Relaxed structures from a DFT study of these cases:
- MoF6 adsorbed on a full inhibitor layer of ethanol (bound by EtOH + OH* → C2H5O* + H2O; 3.4 per nm²) on amorphous SiO2 with 4.1 OH per nm²
- the reaction MoF6 → MoF5* + F* at a full inhibitor layer of ethanol (bound by EtOH + OH* → C2H5O* + H2O; 3.4 per nm²) on amorphous SiO2 with 4.1 OH per nm²
- the reaction [C2H5O]* + MoF6 → F* + [C2H5O]MoF5 at a full inhibitor layer of ethanol (bound by EtOH + OH* → C2H5O* + H2O; 3.4 per nm²) on amorphous SiO2 with 4.1 OH per nm²
- the reaction O-H* + MoF6 → O-MoF5* + HF at a full inhibitor layer of ethanol (bound by EtOH + OH* → C2H5O* + H2O; 3.4 per nm²) on amorphous SiO2 with 4.1 OH per nm²
- MoF6 adsorbed on a full inhibitor layer of ethanol (bound by EtOH + OH* → C2H5O* + H2O; 3.4 per nm²), less one molecule per cell, on amorphous SiO2 with 4.1 OH per nm²
- the reaction O-H* + MoF6 → O-MoF5* + HF at a full inhibitor layer of ethanol (bound by EtOH + OH* → C2H5O* + H2O; 3.4 per nm²), less one molecule per cell, on amorphous SiO2 with 4.1 OH per nm²
- the reaction MoF6 → MoF5* + F* at a full inhibitor layer of ethanol (bound by EtOH + OH* → C2H5O* + H2O; 3.4 per nm²), less one molecule per cell, on amorphous SiO2 with 4.1 OH per nm²
- the reaction [C2H5O]* + MoF6 → F* + [C2H5O]MoF5 at a full inhibitor layer of ethanol (bound by EtOH + OH* → C2H5O* + H2O; 3.4 per nm²), less one molecule per cell, on amorphous SiO2 with 4.1 OH per nm²

They can include metastable forms and reference structures, such as a clean host or a free molecule. Learned potentials proposed many of the starting structures, and made any amorphous part.

A slab (C10F6H32MoO60Si29), relaxed in r2SCAN+rVV10 with the first 34 atoms held:
138
Lattice="12.0481 0 0 -0.1842 12.0409 0 0 0 27.5" pbc="T T F"
H 6.495 8.504 6
H 1.397 2.37 6.221
H 5.891 4.253 6.189
H 11.44 11.547 6.235
O 0.269 11.591 6.618
O 0.771 2.226 6.933
O 8.161 3.645 7.092
H 10.633 4.226 7.212
Si 6.606 3.958 7.436
Si 6.571 8.685 7.449
Si 0.771 0.764 7.654
O 7.192 10.182 7.743
H 2.94 4.14 7.884
Si 9.444 3.98 8.027
O 5.941 2.668 8.148
O 7.549 7.546 8.092
O 5.076 8.57 8.086
O 2.237 0.405 8.21
O 6.488 5.182 8.481
O 9.145 0.083 8.704
O 11.695 0.874 8.784
O 9.067 5.368 8.81
O 3.884 10.753 8.875
O 9.703 2.679 8.951
Si 7.654 6.183 8.968
Si 7.948 10.878 9
Si 3.326 0.06 9.347
Si 10.2 1.178 9.301
Si 4.285 9.267 9.312
O 8.806 9.659 9.647
O 2.968 8.441 9.835
O 6.863 11.426 10.101
O 5.329 9.28 10.562
O 2.308 11.819 10.685
Si 3.008 4.291 9.329
O 3.005 5.888 9.459
O 4.467 1.164 9.659
Si 5.358 2.516 9.659
O 4.375 3.744 9.989
O 1.798 3.585 10.151
O 7.305 6.462 10.514
Si 2.854 7.02 10.568
O 6.538 2.629 10.768
O 10.341 1.094 10.904
Si 9.189 9.481 11.22
O 1.408 6.793 11.275
O 10.672 10.014 11.51
O 11.73 3.271 11.567
O 4.138 7.024 11.572
Si 1.298 3.306 11.668
O 9.011 7.967 11.735
Si 7.094 11.491 11.716
O 9.036 3.17 11.755
Si 10.444 2.36 11.926
Si 4.98 8.388 11.911
Si 7.591 2.458 11.986
Si 7.679 7.067 11.957
Si 2.006 0.278 12.139
O 7.915 0.878 12.079
O 8.163 10.36 12.096
O 1.956 1.915 12.225
O 0.327 11.796 12.377
O 6.412 7.943 12.516
O 1.713 4.575 12.633
Si 1.182 6.121 12.736
O 5.847 11.294 12.731
Si 11.389 10.613 12.828
O 3.992 9.229 12.873
O 8.01 5.91 13.012
O 2.758 11.604 13.261
O 10.724 1.814 13.409
O 11.726 6.118 13.351
O 0.188 9.357 13.408
O 7.033 2.869 13.451
O 1.945 7.189 13.715
O 10.332 11.271 13.883
Si 3.378 10.267 13.954
Si 1.139 8.466 14.371
Si 5.941 11.369 14.385
Si 10.21 0.729 14.494
Si 8.529 5.699 14.535
O 9.209 4.224 14.591
H 5.568 6.563 14.632
H 8.168 8.864 14.611
O 6.136 0.867 14.839
O 8.695 1.148 14.843
Si 7.306 1.992 14.81
H 5.804 4.813 14.761
Si 11.286 6.467 14.901
O 9.708 6.772 14.93
O 2.282 9.49 14.882
O 4.571 10.703 14.939
O 7.227 10.637 14.992
H 0.782 0.07 15.204
H 0.867 3.811 15.168
H 9.932 4.142 15.229
H 6.509 8.698 15.209
C 5.93 5.762 15.287
C 7.44 9.262 15.322
O 0.121 7.748 15.423
O 7.32 5.994 15.559
O 11.03 0.884 15.881
O 11.538 5.182 15.869
H 1.568 5.271 15.891
C 0.768 4.528 15.99
C 0.234 0.24 16.14
O 7.118 2.951 16.088
H 11.293 10.289 16.296
F 3.368 0.706 16.393
H 4.104 5.641 16.398
C 5.173 5.755 16.591
H 0.825 0.941 16.732
C 7.96 9.166 16.736
H 8.881 9.742 16.838
C -0.159 10.985 16.888
H 8.164 8.124 16.982
H 9.661 2.725 17.106
H 5.327 6.692 17.13
H 0.799 10.511 17.108
H 5.504 4.928 17.219
C 0.849 3.834 17.326
C 7.532 2.588 17.411
H 0.056 3.09 17.417
H 1.813 3.329 17.42
H 7.226 9.562 17.44
H 7.543 1.497 17.516
F 5.43 11.899 17.534
H 8.889 4.248 17.615
C 8.891 3.164 17.741
F 3.228 10.588 17.828
H 11.368 11.171 17.828
Mo 3.924 0.283 18.081
H 6.772 2.98 18.09
H 0.752 4.551 18.142
F 4.425 2.034 18.307
F 2.244 0.679 18.711
H 9.144 2.938 18.779
F 4.234 11.964 19.809

A slab (C10F6H32MoO60Si29), relaxed in r2SCAN+rVV10 with the first 34 atoms held:
138
Lattice="12.0481 0 0 -0.1842 12.0409 0 0 0 27.5" pbc="T T F"
H 6.495 8.504 6
H 1.397 2.37 6.221
H 5.891 4.253 6.189
H 11.44 11.547 6.235
O 0.269 11.591 6.618
O 0.771 2.226 6.933
O 8.161 3.645 7.092
H 10.633 4.226 7.212
Si 6.606 3.958 7.436
Si 6.571 8.685 7.449
Si 0.771 0.764 7.654
O 7.192 10.182 7.743
H 2.94 4.14 7.884
Si 9.444 3.98 8.027
O 5.941 2.668 8.148
O 7.549 7.546 8.092
O 5.076 8.57 8.086
O 2.237 0.405 8.21
O 6.488 5.182 8.481
O 9.145 0.083 8.704
O 11.695 0.874 8.784
O 9.067 5.368 8.81
O 3.884 10.753 8.875
O 9.703 2.679 8.951
Si 7.654 6.183 8.968
Si 7.948 10.878 9
Si 3.326 0.06 9.347
Si 10.2 1.178 9.301
Si 4.285 9.267 9.312
O 8.806 9.659 9.647
O 2.968 8.441 9.835
O 6.863 11.426 10.101
O 5.329 9.28 10.562
O 2.308 11.819 10.685
Si 3.005 4.291 9.329
O 2.999 5.887 9.458
O 4.467 1.165 9.659
Si 5.357 2.517 9.659
O 4.375 3.746 9.988
O 1.798 3.584 10.153
O 7.303 6.465 10.513
Si 2.854 7.019 10.567
O 6.536 2.631 10.77
O 10.339 1.094 10.904
Si 9.19 9.482 11.221
O 1.41 6.795 11.278
O 10.672 10.014 11.515
O 11.73 3.269 11.57
O 4.14 7.021 11.569
Si 1.297 3.305 11.671
O 9.008 7.968 11.736
Si 7.095 11.491 11.715
O 9.034 3.169 11.761
Si 10.443 2.358 11.928
Si 4.977 8.387 11.91
Si 7.588 2.459 11.988
Si 7.675 7.068 11.956
Si 2.008 0.278 12.14
O 7.912 0.878 12.079
O 8.166 10.363 12.097
O 1.958 1.914 12.228
O 0.329 11.795 12.378
O 6.409 7.945 12.519
O 1.712 4.574 12.636
Si 1.184 6.12 12.737
O 5.847 11.287 12.727
Si 11.394 10.611 12.831
O 3.981 9.227 12.866
O 8.004 5.91 13.01
O 11.726 6.121 13.348
O 2.759 11.604 13.264
O 10.723 1.808 13.41
O 0.198 9.355 13.403
O 7.027 2.866 13.454
O 1.948 7.185 13.72
O 10.344 11.267 13.896
Si 3.377 10.263 13.953
Si 1.143 8.465 14.373
Si 5.943 11.361 14.381
Si 10.205 0.726 14.496
Si 8.526 5.701 14.531
O 9.206 4.225 14.586
H 8.125 8.847 14.562
H 5.55 6.546 14.663
O 6.125 0.86 14.835
O 8.685 1.133 14.831
Si 7.3 1.982 14.81
H 5.814 4.8 14.776
Si 11.284 6.469 14.897
O 9.706 6.775 14.923
O 2.284 9.489 14.888
O 4.581 10.682 14.933
O 7.234 10.638 14.988
H 0.79 0.195 15.197
H 9.917 4.142 15.236
H 0.766 3.68 15.272
C 5.932 5.747 15.308
H 6.518 8.711 15.296
C 7.461 9.266 15.322
O 0.118 7.751 15.421
O 7.324 5.998 15.562
H 1.563 5.202 15.71
O 11.001 0.9 15.894
O 11.533 5.183 15.863
C 0.754 4.513 15.982
C 0.25 0.349 16.14
O 7.128 2.929 16.099
H 11.452 10.35 16.346
F 3.216 0.427 16.377
H 4.127 5.582 16.45
C 5.197 5.719 16.624
H 0.803 1.101 16.708
C 8.096 9.191 16.689
H 9.042 9.736 16.695
H 8.287 8.15 16.948
C -0.042 11.098 16.917
H 9.707 2.814 17.076
H 0.949 10.694 17.133
H 5.557 4.896 17.241
H 5.342 6.657 17.164
C 7.59 2.574 17.408
C 0.932 4.026 17.398
H 7.437 9.631 17.44
H 7.663 1.484 17.501
H 1.893 3.518 17.497
F 5.385 11.941 17.492
H 8.862 4.302 17.579
F 4.431 2.257 17.655
C 8.922 3.22 17.716
H 0.139 3.326 17.665
H 11.483 11.266 17.86
Mo 3.951 0.534 18.046
H 6.826 2.919 18.109
H 0.91 4.862 18.098
F 3.244 10.859 18.399
F 2.337 1.119 18.703
H 9.197 3.017 18.753
F 4.642 0.736 19.732

A slab (C10F6H32MoO60Si29), relaxed in r2SCAN+rVV10 with the first 34 atoms held:
138
Lattice="12.0481 0 0 -0.1842 12.0409 0 0 0 27.5" pbc="T T F"
H 6.495 8.504 6
H 1.397 2.37 6.221
H 5.891 4.253 6.189
H 11.44 11.547 6.235
O 0.269 11.591 6.618
O 0.771 2.226 6.933
O 8.161 3.645 7.092
H 10.633 4.226 7.212
Si 6.606 3.958 7.436
Si 6.571 8.685 7.449
Si 0.771 0.764 7.654
O 7.192 10.182 7.743
H 2.94 4.14 7.884
Si 9.444 3.98 8.027
O 5.941 2.668 8.148
O 7.549 7.546 8.092
O 5.076 8.57 8.086
O 2.237 0.405 8.21
O 6.488 5.182 8.481
O 9.145 0.083 8.704
O 11.695 0.874 8.784
O 9.067 5.368 8.81
O 3.884 10.753 8.875
O 9.703 2.679 8.951
Si 7.654 6.183 8.968
Si 7.948 10.878 9
Si 3.326 0.06 9.347
Si 10.2 1.178 9.301
Si 4.285 9.267 9.312
O 8.806 9.659 9.647
O 2.968 8.441 9.835
O 6.863 11.426 10.101
O 5.329 9.28 10.562
O 2.308 11.819 10.685
Si 3.009 4.294 9.33
O 3.007 5.89 9.46
O 4.468 1.165 9.66
Si 5.36 2.516 9.662
O 4.376 3.745 9.988
O 1.8 3.595 10.158
O 7.298 6.467 10.511
Si 2.856 7.021 10.57
O 6.534 2.631 10.78
O 10.338 1.09 10.904
Si 9.186 9.479 11.221
O 1.414 6.793 11.283
O 10.67 10.007 11.509
O 11.727 3.269 11.561
O 4.138 7.027 11.576
Si 1.294 3.308 11.672
O 9.004 7.965 11.737
Si 7.093 11.491 11.715
O 9.037 3.168 11.759
Si 10.444 2.356 11.924
Si 4.978 8.392 11.914
Si 7.591 2.458 11.997
Si 7.671 7.066 11.954
Si 2.002 0.281 12.136
O 7.911 0.877 12.082
O 8.163 10.361 12.097
O 1.956 1.917 12.225
O 0.321 11.802 12.362
O 6.409 7.944 12.521
O 1.697 4.573 12.647
Si 1.177 6.122 12.741
O 5.841 11.291 12.724
Si 11.397 10.61 12.818
O 3.99 9.232 12.877
O 7.994 5.897 13
O 11.714 6.138 13.34
O 2.746 11.603 13.262
O 10.732 1.808 13.406
O 0.214 9.36 13.383
O 7.056 2.87 13.47
O 1.941 7.18 13.732
O 10.35 11.26 13.888
Si 3.374 10.272 13.956
Si 1.142 8.471 14.368
Si 5.932 11.383 14.378
Si 10.226 0.72 14.492
Si 8.517 5.692 14.519
O 9.204 4.22 14.611
H 8.124 8.858 14.609
H 5.805 4.774 14.731
H 5.529 6.521 14.661
O 6.126 0.886 14.811
O 8.708 1.127 14.833
Si 7.327 1.978 14.829
Si 11.267 6.496 14.885
O 9.684 6.783 14.897
O 2.284 9.49 14.889
O 4.565 10.719 14.938
O 7.215 10.648 14.99
H 0.787 0.065 15.192
H 9.99 4.179 15.177
H 6.469 8.721 15.227
C 5.915 5.709 15.286
C 7.411 9.271 15.325
H 1.103 4.061 15.375
O 0.098 7.775 15.413
O 7.306 5.961 15.549
O 11.041 0.886 15.88
O 11.504 5.216 15.86
C 0.262 0.275 16.133
O 7.152 2.846 16.171
C 0.743 4.673 16.209
F 3.364 0.749 16.318
H 1.448 5.497 16.363
H 4.111 5.491 16.416
H 11.366 10.318 16.404
C 5.178 5.644 16.599
H 0.859 1.012 16.672
C 7.946 9.176 16.733
H 8.883 9.728 16.82
H 9.11 2.694 16.85
C -0.09 11.056 16.949
H 8.126 8.131 16.988
C 8.146 3.101 17.17
H 5.546 4.812 17.2
H 5.303 6.573 17.158
H 0.882 10.613 17.175
H 11.928 3.039 17.302
H 8.24 4.186 17.258
H 7.23 9.597 17.442
F 5.66 0.061 17.472
C 0.594 3.848 17.463
H 1.555 3.415 17.744
H 11.45 11.281 17.888
Mo 3.985 0.523 18.021
F 4.42 2.3 18.038
F 3.317 10.801 17.974
H 0.241 4.468 18.288
H 7.666 1.402 18.405
C 7.738 2.487 18.489
F 2.313 0.924 18.671
H 6.775 2.88 18.818
H 8.484 2.724 19.25
F 4.55 0.373 19.757

A slab (C10H32O60Si29), relaxed in r2SCAN+rVV10 with the first 34 atoms held:
131
Lattice="12.0481 0 0 -0.1842 12.0409 0 0 0 27.5" pbc="T T F"
H 6.495 8.504 6
H 1.397 2.37 6.221
H 5.891 4.253 6.189
H 11.44 11.547 6.235
O 0.269 11.591 6.618
O 0.771 2.226 6.933
O 8.161 3.645 7.092
H 10.633 4.226 7.212
Si 6.606 3.958 7.436
Si 6.571 8.685 7.449
Si 0.771 0.764 7.654
O 7.192 10.182 7.743
H 2.94 4.14 7.884
Si 9.444 3.98 8.027
O 5.941 2.668 8.148
O 7.549 7.546 8.092
O 5.076 8.57 8.086
O 2.237 0.405 8.21
O 6.488 5.182 8.481
O 9.145 0.083 8.704
O 11.695 0.874 8.784
O 9.067 5.368 8.81
O 3.884 10.753 8.875
O 9.703 2.679 8.951
Si 7.654 6.183 8.968
Si 7.948 10.878 9
Si 3.326 0.06 9.347
Si 10.2 1.178 9.301
Si 4.285 9.267 9.312
O 8.806 9.659 9.647
O 2.968 8.441 9.835
O 6.863 11.426 10.101
O 5.329 9.28 10.562
O 2.308 11.819 10.685
Si 3.01 4.291 9.329
O 3.007 5.888 9.46
O 4.467 1.165 9.66
Si 5.359 2.515 9.659
O 4.378 3.745 9.99
O 1.802 3.586 10.152
O 7.302 6.463 10.513
Si 2.854 7.02 10.568
O 6.539 2.624 10.77
O 10.341 1.093 10.904
Si 9.185 9.48 11.221
O 1.408 6.791 11.275
O 10.666 10.016 11.516
O 11.731 3.272 11.563
O 4.136 7.025 11.575
Si 1.298 3.306 11.668
O 9.009 7.965 11.735
Si 7.092 11.491 11.717
O 9.037 3.17 11.756
Si 10.446 2.36 11.924
Si 4.98 8.389 11.912
Si 7.594 2.455 11.986
Si 7.677 7.065 11.955
Si 2.002 0.278 12.137
O 7.919 0.875 12.083
O 8.157 10.356 12.098
O 1.955 1.914 12.227
O 0.322 11.799 12.373
O 6.412 7.942 12.516
O 1.71 4.573 12.636
Si 1.18 6.119 12.735
O 5.845 11.298 12.733
Si 11.387 10.616 12.83
O 3.997 9.231 12.878
O 8.007 5.904 13.006
O 11.723 6.117 13.348
O 2.748 11.602 13.262
O 10.729 1.818 13.407
O 0.191 9.36 13.405
O 7.039 2.866 13.452
O 1.942 7.185 13.716
O 10.339 11.275 13.894
Si 3.377 10.269 13.956
Si 1.138 8.466 14.367
Si 5.937 11.371 14.389
Si 10.223 0.737 14.502
Si 8.522 5.702 14.531
O 9.201 4.228 14.605
H 5.578 6.554 14.57
H 8.149 8.867 14.559
Si 7.314 1.993 14.813
H 5.796 4.809 14.772
O 6.15 0.864 14.85
O 8.71 1.158 14.86
Si 11.278 6.473 14.895
O 9.7 6.78 14.917
O 2.283 9.485 14.882
O 4.562 10.718 14.942
O 7.222 10.635 14.995
H 0.804 0.086 15.179
H 0.837 3.792 15.216
H 9.922 4.155 15.246
H 6.519 8.693 15.233
C 5.921 5.778 15.261
C 7.454 9.259 15.305
O 0.116 7.751 15.419
O 7.31 6.006 15.549
O 11.06 0.899 15.879
O 11.516 5.192 15.87
H 1.546 5.259 15.916
C 0.736 4.528 16.02
C 0.275 0.269 16.124
O 7.108 2.959 16.083
H 4.076 5.715 16.343
H 11.37 10.305 16.319
C 5.142 5.83 16.551
H 0.877 0.981 16.693
C 8.041 9.159 16.692
H 8.966 9.735 16.751
H 8.258 8.117 16.925
C -0.091 11.023 16.895
H 5.294 6.787 17.054
H 0.879 10.574 17.117
H 9.582 2.648 17.194
H 5.458 5.028 17.219
C 7.442 2.562 17.417
C 0.785 3.864 17.373
H 7.341 9.55 17.433
H 7.414 1.469 17.507
H -0.022 3.135 17.465
H 1.739 3.347 17.498
H 8.829 4.182 17.694
C 8.801 3.097 17.811
H 11.436 11.216 17.834
H 6.661 2.965 18.067
H 0.683 4.603 18.168
H 9.013 2.854 18.854

A slab (C10H32O60Si29), relaxed in r2SCAN+rVV10 with the first 34 atoms held:
131
Lattice="12.0481 0 0 -0.1842 12.0409 0 0 0 27.5" pbc="T T F"
H 6.495 8.504 6
H 1.397 2.37 6.221
H 5.891 4.253 6.189
H 11.44 11.547 6.235
O 0.269 11.591 6.618
O 0.771 2.226 6.933
O 8.161 3.645 7.092
H 10.633 4.226 7.212
Si 6.606 3.958 7.436
Si 6.571 8.685 7.449
Si 0.771 0.764 7.654
O 7.192 10.182 7.743
H 2.94 4.14 7.884
Si 9.444 3.98 8.027
O 5.941 2.668 8.148
O 7.549 7.546 8.092
O 5.076 8.57 8.086
O 2.237 0.405 8.21
O 6.488 5.182 8.481
O 9.145 0.083 8.704
O 11.695 0.874 8.784
O 9.067 5.368 8.81
O 3.884 10.753 8.875
O 9.703 2.679 8.951
Si 7.654 6.183 8.968
Si 7.948 10.878 9
Si 3.326 0.06 9.347
Si 10.2 1.178 9.301
Si 4.285 9.267 9.312
O 8.806 9.659 9.647
O 2.968 8.441 9.835
O 6.863 11.426 10.101
O 5.329 9.28 10.562
O 2.308 11.819 10.685
Si 3.005 4.295 9.334
O 2.996 5.889 9.479
O 4.469 1.164 9.662
Si 5.36 2.516 9.664
O 4.376 3.745 9.99
O 1.795 3.591 10.158
O 7.319 6.449 10.524
Si 2.846 7.027 10.585
O 6.53 2.626 10.796
O 10.337 1.094 10.903
Si 9.212 9.471 11.207
O 1.407 6.808 11.304
O 10.701 10.008 11.444
O 11.731 3.261 11.586
O 4.134 7.034 11.586
Si 1.3 3.316 11.679
O 9.03 7.959 11.719
Si 7.119 11.469 11.711
O 9.037 3.166 11.797
Si 10.448 2.346 11.935
Si 4.979 8.398 11.915
Si 7.599 2.431 11.999
Si 7.687 7.081 11.961
Si 2.008 0.298 12.131
O 7.937 0.857 12.062
O 8.199 10.357 12.088
O 1.979 1.932 12.23
O 0.316 11.844 12.335
O 6.42 7.968 12.503
O 1.695 4.585 12.645
O 5.887 11.268 12.748
Si 1.156 6.128 12.762
Si 11.435 10.602 12.75
O 3.989 9.247 12.875
O 7.988 5.964 13.071
O 0.307 9.373 13.257
O 2.742 11.617 13.262
O 10.716 1.787 13.417
O 11.694 6.133 13.359
O 7.063 2.762 13.498
H 5.503 5.348 13.689
O 1.925 7.174 13.76
O 10.373 11.209 13.829
Si 3.354 10.275 13.955
Si 1.132 8.494 14.34
Si 5.943 11.255 14.392
Si 10.267 0.648 14.472
H 4.052 5.757 14.605
Si 8.419 5.917 14.643
H 11.704 3.781 14.673
C 5.11 5.501 14.695
O 8.738 1.014 14.847
Si 7.347 1.848 14.82
O 6.195 0.729 14.949
Si 11.261 6.554 14.905
O 9.69 6.916 14.871
H 5.724 7.564 14.864
O 2.267 9.505 14.889
O 7.16 10.326 14.883
O 8.976 4.445 15.011
O 4.531 10.712 14.954
H 5.203 4.564 15.245
H 2.024 4.332 15.346
H 1.042 0.34 15.396
C 5.83 6.623 15.412
O 0.023 7.912 15.361
O 7.223 6.371 15.622
H 8.433 3.967 15.664
C 11.964 4.035 15.704
H 1.583 2.681 15.785
O 11.107 0.754 15.851
H 9.325 9.248 15.9
H -0.106 10.993 15.932
C 1.371 3.734 15.985
O 11.707 5.421 15.952
C 0.263 0.018 16.1
O 7.226 2.83 16.111
C 7.333 9.955 16.264
H 11.306 3.453 16.352
H 5.403 6.769 16.407
H 6.871 8.975 16.405
C 8.803 9.898 16.602
H 9.254 10.892 16.576
H 4.826 1.874 16.913
H 6.811 10.67 16.913
H 1.617 3.95 17.027
C 6.859 2.36 17.424
C 0.702 0.254 17.524
H 7.191 1.323 17.549
H 5.055 3.526 17.516
C 5.368 2.488 17.633
H 8.931 9.491 17.607
H 0.873 1.316 17.706
H 1.445 11.753 17.718
H 7.414 2.976 18.134
H 11.804 11.941 18.22
H 5.102 2.159 18.64

A slab (C10F6H32MoO60Si29), relaxed in r2SCAN+rVV10 with the first 34 atoms held:
138
Lattice="12.0481 0 0 -0.1842 12.0409 0 0 0 27.5" pbc="T T F"
H 6.495 8.504 6
H 1.397 2.37 6.221
H 5.891 4.253 6.189
H 11.44 11.547 6.235
O 0.269 11.591 6.618
O 0.771 2.226 6.933
O 8.161 3.645 7.092
H 10.633 4.226 7.212
Si 6.606 3.958 7.436
Si 6.571 8.685 7.449
Si 0.771 0.764 7.654
O 7.192 10.182 7.743
H 2.94 4.14 7.884
Si 9.444 3.98 8.027
O 5.941 2.668 8.148
O 7.549 7.546 8.092
O 5.076 8.57 8.086
O 2.237 0.405 8.21
O 6.488 5.182 8.481
O 9.145 0.083 8.704
O 11.695 0.874 8.784
O 9.067 5.368 8.81
O 3.884 10.753 8.875
O 9.703 2.679 8.951
Si 7.654 6.183 8.968
Si 7.948 10.878 9
Si 3.326 0.06 9.347
Si 10.2 1.178 9.301
Si 4.285 9.267 9.312
O 8.806 9.659 9.647
O 2.968 8.441 9.835
O 6.863 11.426 10.101
O 5.329 9.28 10.562
O 2.308 11.819 10.685
Si 3.014 4.297 9.328
O 3.03 5.894 9.449
O 4.469 1.164 9.659
Si 5.362 2.514 9.664
O 4.377 3.743 9.989
O 1.801 3.613 10.16
O 7.334 6.389 10.549
Si 2.852 7.019 10.56
O 6.526 2.633 10.793
O 10.326 1.08 10.9
O 1.396 6.789 11.239
Si 9.193 9.462 11.219
O 11.71 3.272 11.527
O 10.685 9.963 11.514
O 4.116 7.036 11.587
O 9.035 3.172 11.737
Si 1.272 3.318 11.664
O 8.988 7.947 11.732
Si 7.112 11.483 11.713
Si 10.437 2.354 11.909
Si 4.955 8.408 11.91
Si 7.596 2.463 12.001
Si 7.653 7.059 11.98
Si 1.982 0.286 12.128
O 7.898 0.878 12.093
O 8.196 10.371 12.088
O 1.928 1.924 12.218
O 0.308 11.787 12.339
O 6.39 7.961 12.476
O 1.64 4.588 12.649
Si 1.144 6.147 12.705
O 5.871 11.238 12.724
Si 11.388 10.602 12.821
O 3.969 9.26 12.866
O 7.93 6.024 13.214
O 11.67 6.229 13.274
O 2.721 11.624 13.267
O 10.74 1.792 13.375
O 0.209 9.364 13.415
O 7.112 2.888 13.488
O 1.94 7.186 13.689
H 5.183 6.006 13.917
O 10.341 11.266 13.876
Si 3.361 10.296 13.955
Si 1.16 8.467 14.366
Si 5.941 11.345 14.365
Si 10.237 0.73 14.484
F 9.506 3.927 14.544
Si 8.186 6.532 14.741
O 6.15 0.85 14.791
Si 7.328 1.965 14.824
Si 11.211 6.588 14.81
O 9.695 7.107 14.816
O 8.717 1.11 14.862
O 2.298 9.482 14.893
O 7.192 10.516 14.938
O 4.54 10.76 14.937
C 5.147 6.106 15.002
H 5.184 8.266 15.037
H 10.222 4.249 15.095
H 1.03 1.054 15.194
O 7.106 7.635 15.153
H 4.097 6.058 15.302
O 0.153 7.736 15.423
H 1.333 5.06 15.539
H 5.659 5.251 15.452
C 5.723 7.426 15.478
H 0.317 11.464 15.642
O 11.304 5.212 15.69
O 11.112 0.905 15.836
H 0.446 3.55 15.785
C 0.428 0.483 15.914
C 0.509 4.597 16.09
O 8.13 5.517 16.068
H 9.179 9.235 16.056
O 7.071 2.846 16.15
H 4.476 2.059 16.39
C 7.382 10.366 16.36
H 9.465 10.926 16.509
H 5.632 7.507 16.564
H 6.737 9.558 16.707
C 8.824 10.06 16.673
H 7.073 11.287 16.869
C 0.936 0.693 17.319
H 6.613 1.168 17.304
C 6.422 2.245 17.289
C 4.935 2.515 17.269
H 4.745 3.589 17.254
H 1.979 0.379 17.389
H 0.868 1.744 17.602
C 0.697 4.74 17.577
H 8.91 9.768 17.721
F 9.96 6.403 17.772
H 1.634 4.264 17.876
Mo 8.3 5.601 17.886
H 0.735 5.792 17.861
F 7.6 7.317 17.921
H 0.347 0.109 18.027
F 9.061 3.931 18.003
H 11.925 4.265 18.115
H 4.469 2.095 18.163
H 6.89 2.667 18.177
F 6.592 4.975 18.177
F 8.48 5.737 19.727
